Relaxed surfaces of Ca4LaBiTa2O12 (R3)

Miller indices refer to the conventional cell with roughly a = 5.8 Å, c = 28.4 Å. A slab's termination, or an adsorbate's site, needn't be the most stable one. Unless it was free, the lattice is the bulk crystal's, which may come from another functional.

A (0001) slab (2 Bi, 8 Ca, 2 La, 24 O and 4 Ta atoms), relaxed in r2SCAN with the first 20 atoms held:
40
Lattice="5.7666 0 0 -2.8833 4.994 0 0 0 34.219" pbc="T T F"
Ca 2.883 1.665 12.688
O 4.224 0.198 13.731
O 0.943 1.237 13.731
O 3.483 3.559 13.731
La 0 3.329 14.132
Ta 0 0 15.086
O -0.602 1.613 15.993
O 1.787 3.666 15.993
O -1.185 4.709 15.993
Ca 2.883 1.665 16.686
Ca 0 3.329 17.533
O 3.558 0.254 18.576
O 1.324 1.785 18.576
O 3.768 2.955 18.576
Bi 0 0 19.168
Ta 2.883 1.665 19.887
O 1.814 0.343 20.878
O 4.562 1.399 20.878
O 2.274 3.252 20.878
Ca 0 3.329 21.619
Ca 0 0 7.983
O 0.676 1.857 8.812
O -1.613 3.48 8.812
O 0.937 4.651 8.812
Bi 2.883 1.665 9.572
Ta 0 3.329 9.993
O -1.079 2.017 11.076
O 1.676 3.051 11.076
O -0.597 4.92 11.076
Ca 0 0 11.939
Ca 0 0 22.397
O 0.6 1.861 23.48
O -1.572 3.544 23.48
O 0.972 4.584 23.48
La 2.883 1.665 24.118
Ta 0 3.329 24.85
O -1.027 1.967 25.707
O 1.694 3.121 25.707
O -0.666 4.9 25.707
Ca 0 0 25.841

A (0001) slab (2 Bi, 8 Ca, 2 La, 24 O and 4 Ta atoms), relaxed in r2SCAN with the first 20 atoms held:
40
Lattice="5.7666 0 0 -2.8833 4.994 0 0 0 34.2845" pbc="T T F"
Ca 2.883 1.665 12.665
O 4.207 0.121 13.708
O 0.884 1.29 13.708
O 3.558 3.583 13.708
Bi 0 3.329 14.3
Ta 0 0 15.019
O -0.609 1.587 16.011
O 1.814 3.673 16.011
O -1.204 4.728 16.011
Ca 2.883 1.665 16.751
Ca 0 3.329 17.533
O 3.483 0.23 18.577
O 1.341 1.863 18.577
O 3.826 2.901 18.577
La 0 0 18.978
Ta 2.883 1.665 19.932
O 1.787 0.337 20.838
O 4.581 1.38 20.838
O 2.281 3.278 20.838
Ca 0 3.329 21.531
Ca 0 0 7.915
O 0.638 1.838 8.808
O -1.61 3.523 8.808
O 0.972 4.627 8.808
La 2.883 1.665 9.41
Ta 0 3.329 10.063
O -1.076 2.019 11.067
O 1.672 3.053 11.067
O -0.597 4.916 11.067
Ca 0 0 11.847
Ca 0 0 22.338
O 0.572 1.828 23.518
O -1.586 3.584 23.518
O 1.014 4.576 23.518
Bi 2.883 1.665 24.32
Ta 0 3.329 24.791
Ca 0 0 25.556
O -1.09 1.982 25.69
O 1.712 3.059 25.69
O -0.622 4.947 25.69

A (10-14) slab (3 Bi, 12 Ca, 3 La, 36 O and 6 Ta atoms), relaxed in r2SCAN with the first 20 atoms held:
60
Lattice="5.7666 0 0 0 11.7764 0 0 0 26.469" pbc="T T F"
O 1.679 0.932 11.939
O 0.943 4.081 11.995
O 1.698 6.807 11.971
O 0.884 9.929 11.957
Ca 2.883 2.978 12.232
Ta 0 5.898 12.249
Ca 2.883 8.857 12.238
Ta 0 11.74 12.28
O 4.697 1.528 12.81
O 4.671 7.396 12.832
O 4.224 4.668 12.851
O 4.207 10.59 12.922
Ca 0 3.275 14.047
Bi 2.883 0.312 14.06
Ca 0 9.1 14.09
O 0.599 5.592 14.199
La 2.883 6.052 14.161
O 0.675 11.457 14.185
O 2.274 2.708 14.53
O 2.281 8.557 14.525
O 3.781 7.302 7.626
O 3.777 1.398 7.708
Ca 5.644 0.173 7.975
O 4.415 4.127 8.061
Ca 5.645 6.034 8.068
O 4.312 10.099 8.141
Ta 2.957 2.975 8.349
Ta 2.954 8.766 8.392
O 1.299 1.792 8.67
O 1.659 4.486 8.667
O 1.256 7.727 8.665
O 1.599 10.38 8.722
Ca 2.83 0.265 9.837
Bi 0.073 9.332 9.912
La 0.05 3.225 10.042
Ca 2.797 6.102 10.005
O 3.448 2.667 10.122
O 3.437 8.411 10.13
O 5.155 5.721 10.382
O 5.167 11.688 10.37
O 3.772 0.942 16.01
O 3.825 6.879 16.066
O 4.603 9.586 16.075
O 4.726 3.587 16.184
Ta 2.793 2.791 16.421
Ca 0.042 5.826 16.392
Ta 2.869 8.72 16.402
Ca 0.035 11.742 16.367
O 1.978 4.48 16.765
O 1.843 10.272 16.938
O 1.355 1.689 17.012
O 1.322 7.556 17.032
Ca 3.055 0.158 18.072
Ca 2.994 6.12 18.068
O 3.501 2.469 18.32
Bi 5.463 3.251 18.262
O 3.519 8.362 18.297
La 5.666 9.099 18.274
O 5.03 5.274 18.507
O 5.114 11.193 18.487

A (01-18) slab (4 Bi, 16 Ca, 4 La, 48 O and 8 Ta atoms), relaxed in r2SCAN with the first 34 atoms held:
80
Lattice="5.7666 0 0 0 16.4832 0 0 0 27.2146" pbc="T T F"
O 3.558 2.784 11.702
O 3.483 11.014 11.725
O 2.274 6.563 11.795
O 2.281 14.809 11.756
Ta 2.883 4.697 11.93
Ca 2.883 0.62 11.99
Ca 2.883 8.868 11.999
Ta 2.883 12.971 11.974
La 0 11.065 12.185
Bi 0 2.928 12.33
Ca 0 7.063 12.348
Ca 0 15.259 12.286
O 4.562 5.066 12.887
O 4.581 13.275 12.875
O 0.884 0.932 13.053
O 0.943 9.137 13.094
O 1.814 4.214 13.509
O 1.787 12.433 13.489
O 4.224 8.299 13.706
O 4.207 16.471 13.742
O 0.675 15.233 14.645
O 5.157 2.529 14.738
O 0.599 6.979 14.668
O 5.164 10.774 14.699
Ta 0 0.662 14.872
Ca 0 4.834 14.942
Ta 0 8.937 14.917
Ca 0 13.069 14.932
La 2.883 7.03 15.128
Ca 2.883 11.224 15.229
Ca 2.883 3.028 15.291
Bi 2.883 15.377 15.272
O 1.679 1.032 15.83
O 1.698 9.24 15.818
O 4.216 8.23 7.939
O 4.248 16.481 7.885
O 0.687 6.846 8.709
O 0.644 15.091 8.665
O 5.312 2.378 8.832
O 5.352 10.609 8.905
Ta 5.643 0.486 9.048
Ca 5.756 4.644 9.107
Ta 5.618 8.707 9.065
Ca 0.021 12.912 9.058
La 2.854 15.216 9.242
Bi 2.765 7.028 9.372
Ca 3.047 2.695 9.512
Ca 3.039 10.971 9.541
O 1.757 0.819 9.729
O 1.786 9.044 9.768
O 3.802 4.924 10.001
O 3.838 13.158 9.961
O 4.679 0.032 10.569
O 4.742 8.354 10.648
O 1.407 12.333 10.636
O 1.417 4.064 10.657
O 3.652 13.353 15.75
O 3.767 5.08 15.831
O 4.679 0.166 16.394
O 4.688 8.399 16.396
O 1.344 4.216 16.626
O 1.224 12.275 16.706
O 2.301 15.056 17.423
O 2.373 6.863 17.466
O 3.688 11.299 17.49
O 3.592 3.029 17.675
Ta 2.968 4.975 17.835
Ca 2.891 9.192 17.827
Ta 3.036 13.138 17.79
Ca 2.805 0.911 17.899
Ca 0.242 7.264 18.095
Ca 0.199 15.531 18.107
La 0.15 3.266 18.428
Bi 0.248 11.504 18.506
O 4.617 13.786 18.513
O 4.651 5.465 18.554
O 0.86 9.426 18.656
O 0.786 1.101 18.767
O 1.817 4.713 19.258
O 1.941 12.785 19.257

A (10-11) slab (6 Bi, 24 Ca, 6 La, 72 O and 12 Ta atoms), relaxed in r2SCAN with the first 50 atoms held:
120
Lattice="10.268 0 0 3.2385 11.0691 0 0 0 30.5346" pbc="T T F"
Ta 6.764 4.029 12.742
Ta 8.383 9.564 12.742
O 4.264 0.36 12.776
O 5.884 5.894 12.776
O 7.191 2.135 12.87
O 8.81 7.67 12.87
Ca 3.756 4.909 13.279
Ca 5.375 10.444 13.279
O 2.429 2.928 13.481
O 4.048 8.463 13.481
O 8.145 4.767 13.898
O 9.764 10.302 13.898
Ca 8.539 0.506 13.97
Ca 10.159 6.04 13.97
O 10.148 2.118 14.163
O 11.767 7.652 14.163
O 5.547 3.761 14.386
O 7.166 9.295 14.386
La 5.322 1.447 14.544
La 6.942 6.982 14.544
Ta 1.578 2.543 15.213
Ta 3.197 8.077 15.213
O 2.087 0.644 15.307
O 11.024 4.408 15.315
O 3.706 6.179 15.307
O 12.643 9.942 15.315
Ca 8.817 3.429 15.754
Ca 10.436 8.963 15.754
O 7.529 1.429 15.921
O 9.149 6.963 15.921
O 3.03 3.232 16.347
O 4.649 8.767 16.347
Ca 5.035 4.535 16.429
Ca 6.655 10.07 16.429
O 5.017 0.554 16.674
O 6.636 6.088 16.674
O 10.645 2.191 16.825
O 12.264 7.725 16.825
Bi 1.977 5.43 16.975
Bi 3.596 10.964 16.975
Ta 6.764 1.025 17.664
O 5.884 2.89 17.698
Ta 8.383 6.56 17.664
O 7.503 8.425 17.698
O 8.81 4.665 17.792
O 10.43 10.2 17.792
Ca 3.756 1.905 18.202
Ca 5.375 7.44 18.202
O 4.048 5.459 18.403
O 5.668 10.993 18.403
O 5.656 7.756 7.117
O 7.065 4.982 7.858
Ta 6.722 6.772 8.227
Ca 3.777 7.92 8.448
O 2.642 6.022 8.743
O 4.564 10.88 8.677
Ca 1.716 2.103 8.864
Ca 8.561 3.533 9
O 8.112 7.801 8.988
O 6.763 2.271 9.242
O 10.232 5.038 9.313
Ca 10.1 8.937 9.283
O 11.826 10.347 9.288
O 3.815 1.541 9.4
La 5.254 3.713 9.416
O 5.459 6.56 9.551
O 9.917 1.81 9.694
La 6.578 10.39 9.817
Ta 13.436 10.944 10.12
Ta 11.837 5.532 10.174
O 2.177 3.692 10.487
O 10.928 7.343 10.511
O 3.717 9.011 10.45
Ca 7.264 0.863 10.853
O 7.622 4.379 11.028
Ca 8.877 6.283 10.976
O 9.12 10.035 10.974
O 1.693 0.534 11.22
Ca 3.417 2.047 11.61
Ca 5.028 7.485 11.559
O 5.036 3.574 11.711
O 2.866 6.381 11.654
O 6.633 9.096 11.744
O 9.285 0.068 11.835
O 10.624 5.034 12.03
Bi 10.632 2.901 12.087
Bi 12.276 8.331 12.077
O 8.228 1.722 18.709
O 9.784 7.383 18.771
Ca 10.194 3.156 18.858
Ca 11.817 8.649 18.877
O 1.529 4.85 19.07
O 3.196 10.249 19.086
O 5.5 0.665 19.308
O 7.204 6.367 19.341
La 8.489 9.478 19.36
La 7.086 3.803 19.767
Ta 3.274 5.153 20.201
O 5.694 8.83 20.245
Ta 4.886 10.565 20.159
O 3.611 3.151 20.335
O 0.769 1.558 20.362
O 2.486 7.157 20.471
O 9.137 4.135 20.575
Ca 10.346 5.89 20.624
Ca 8.739 0.794 20.721
O 10.709 9.768 20.723
O 4.809 5.736 21.131
O 3.007 0.415 21.181
O 7.08 2.169 21.342
Ca 6.664 7.048 21.283
Ca 5.254 1.161 21.558
O 1.946 4.735 21.629
O 3.539 10.066 21.643
Bi 2.045 2.521 21.728
O 8.867 7.81 21.707
Bi 3.275 8.082 22.21
Ta 10.088 9.09 22.323
O 9.173 10.493 22.998
O 11.651 8.398 23.15
